Relaxed surfaces of W3Ni2Ir3 (Amm2)

Miller indices refer to the conventional cell with roughly a = 4.3 Å, b = 5.4 Å, c = 9.4 Å. A slab's termination, or an adsorbate's site, needn't be the most stable one. Unless it was free, the lattice is the bulk crystal's, which may come from another functional.

A (100) slab (6 Ir, 4 Ni and 6 W atoms), relaxed in RPBE with the first 8 atoms held:
16
Lattice="5.4946 0 0 -2.7473 4.7818 0 0 0 21.3019" pbc="T T F"
Ir 1.362 0.749 6.197
Ir 4.133 0.749 6.197
W 0 3.175 6.225
Ir 2.747 3.174 6.187
W 2.747 0.033 8.307
Ni -1.331 2.419 8.307
Ni 1.331 2.419 8.307
W 2.747 4.708 8.307
Ir 1.373 0.83 10.522
Ir 4.122 0.83 10.522
Ir 2.747 3.159 10.547
W 0 3.131 10.572
W 2.747 4.735 12.625
Ni -1.323 2.432 12.679
Ni 1.323 2.432 12.679
W 0 4.762 12.652

A (100) slab (6 Ir, 4 Ni and 6 W atoms), relaxed in RPBE with the first 8 atoms held:
16
Lattice="5.4946 0 0 -2.7473 4.7818 0 0 0 21.3019" pbc="T T F"
Ni -1.323 2.429 6.168
Ni 1.323 2.429 6.168
W 2.747 4.721 6.207
W 0 4.756 6.189
Ir 1.364 0.833 8.307
Ir 4.131 0.833 8.307
W 0 3.128 8.307
Ir 2.747 3.149 8.307
W 2.747 0.06 10.547
Ni -1.301 2.421 10.503
Ni 1.301 2.421 10.503
W 2.747 4.698 10.562
W 0 3.175 12.602
Ir 1.363 0.751 12.651
Ir 4.132 0.751 12.651
Ir 2.747 3.167 12.651

A (100) slab with H2O added as an adsorbate (2 H, 6 Ir, 4 Ni, 1 O and 6 W atoms), relaxed in RPBE with the first 8 atoms held:
19
Lattice="5.4946 0 0 -2.7473 4.7818 0 0 0 21.3019" pbc="T T F"
Ir 1.362 0.749 6.197
Ir 4.133 0.749 6.197
W 0 3.175 6.225
Ir 2.747 3.174 6.187
W 2.747 0.033 8.307
Ni -1.331 2.419 8.307
Ni 1.331 2.419 8.307
W 2.747 4.708 8.307
Ir 1.367 0.828 10.525
Ir 4.127 0.825 10.529
W -0.003 3.12 10.543
Ir 2.747 3.167 10.556
W -0.007 4.751 12.616
Ni -1.322 2.429 12.659
Ni 1.315 2.434 12.663
W 2.756 4.741 12.686
O 5.424 0.012 15.042
H 4.965 0.875 15.133
H 1.984 4.113 15.18

A (100) slab with H2O added as an adsorbate (2 H, 6 Ir, 4 Ni, 1 O and 6 W atoms), relaxed in RPBE with the first 8 atoms held:
19
Lattice="5.4946 0 0 -2.7473 4.7818 0 0 0 21.3019" pbc="T T F"
Ni -1.323 2.429 6.168
Ni 1.323 2.429 6.168
W 2.747 4.721 6.207
W 0 4.756 6.189
Ir 1.364 0.833 8.307
Ir 4.131 0.833 8.307
W 0 3.128 8.307
Ir 2.747 3.149 8.307
Ni -1.295 2.431 10.505
Ni 1.295 2.431 10.505
W 2.747 4.705 10.541
W 2.747 0.048 10.564
Ir 1.358 0.776 12.628
Ir 4.137 0.776 12.628
Ir 2.747 3.184 12.633
W 0 3.144 12.666
O 0 3.374 15.078
H -0.775 3.972 15.133
H 0.775 3.972 15.133

A (100) slab with NH3 added as an adsorbate (3 H, 6 Ir, 1 N, 4 Ni and 6 W atoms), relaxed in RPBE with the first 8 atoms held:
20
Lattice="5.4946 0 0 -2.7473 4.7818 0 0 0 21.3019" pbc="T T F"
Ir 1.362 0.749 6.197
Ir 4.133 0.749 6.197
W 0 3.175 6.225
Ir 2.747 3.174 6.187
W 2.747 0.033 8.307
Ni -1.331 2.419 8.307
Ni 1.331 2.419 8.307
W 2.747 4.708 8.307
Ir 1.366 0.825 10.525
Ir 4.129 0.825 10.525
W -0.001 3.116 10.538
Ir 2.747 3.166 10.559
W -0.001 4.752 12.606
Ni -1.314 2.426 12.661
Ni 1.313 2.426 12.66
W 2.747 4.737 12.708
N 2.74 4.737 15.016
H -0.021 0.926 15.338
H 1.914 4.244 15.363
H -1.92 4.266 15.373

A (100) slab with NH3 added as an adsorbate (3 H, 6 Ir, 1 N, 4 Ni and 6 W atoms), relaxed in RPBE with the first 8 atoms held:
20
Lattice="5.4946 0 0 -2.7473 4.7818 0 0 0 21.3019" pbc="T T F"
Ni -1.323 2.429 6.168
Ni 1.323 2.429 6.168
W 2.747 4.721 6.207
W 0 4.756 6.189
Ir 1.364 0.833 8.307
Ir 4.131 0.833 8.307
W 0 3.128 8.307
Ir 2.747 3.149 8.307
Ni -1.298 2.427 10.505
Ni 1.298 2.427 10.505
W 2.747 4.704 10.537
W 2.747 0.047 10.566
Ir 1.359 0.763 12.63
Ir 4.136 0.763 12.63
Ir 2.747 3.173 12.626
W 0 3.128 12.69
N 0 3.265 15.03
H -0.835 3.774 15.325
H 0.835 3.774 15.325
H 0 2.335 15.453
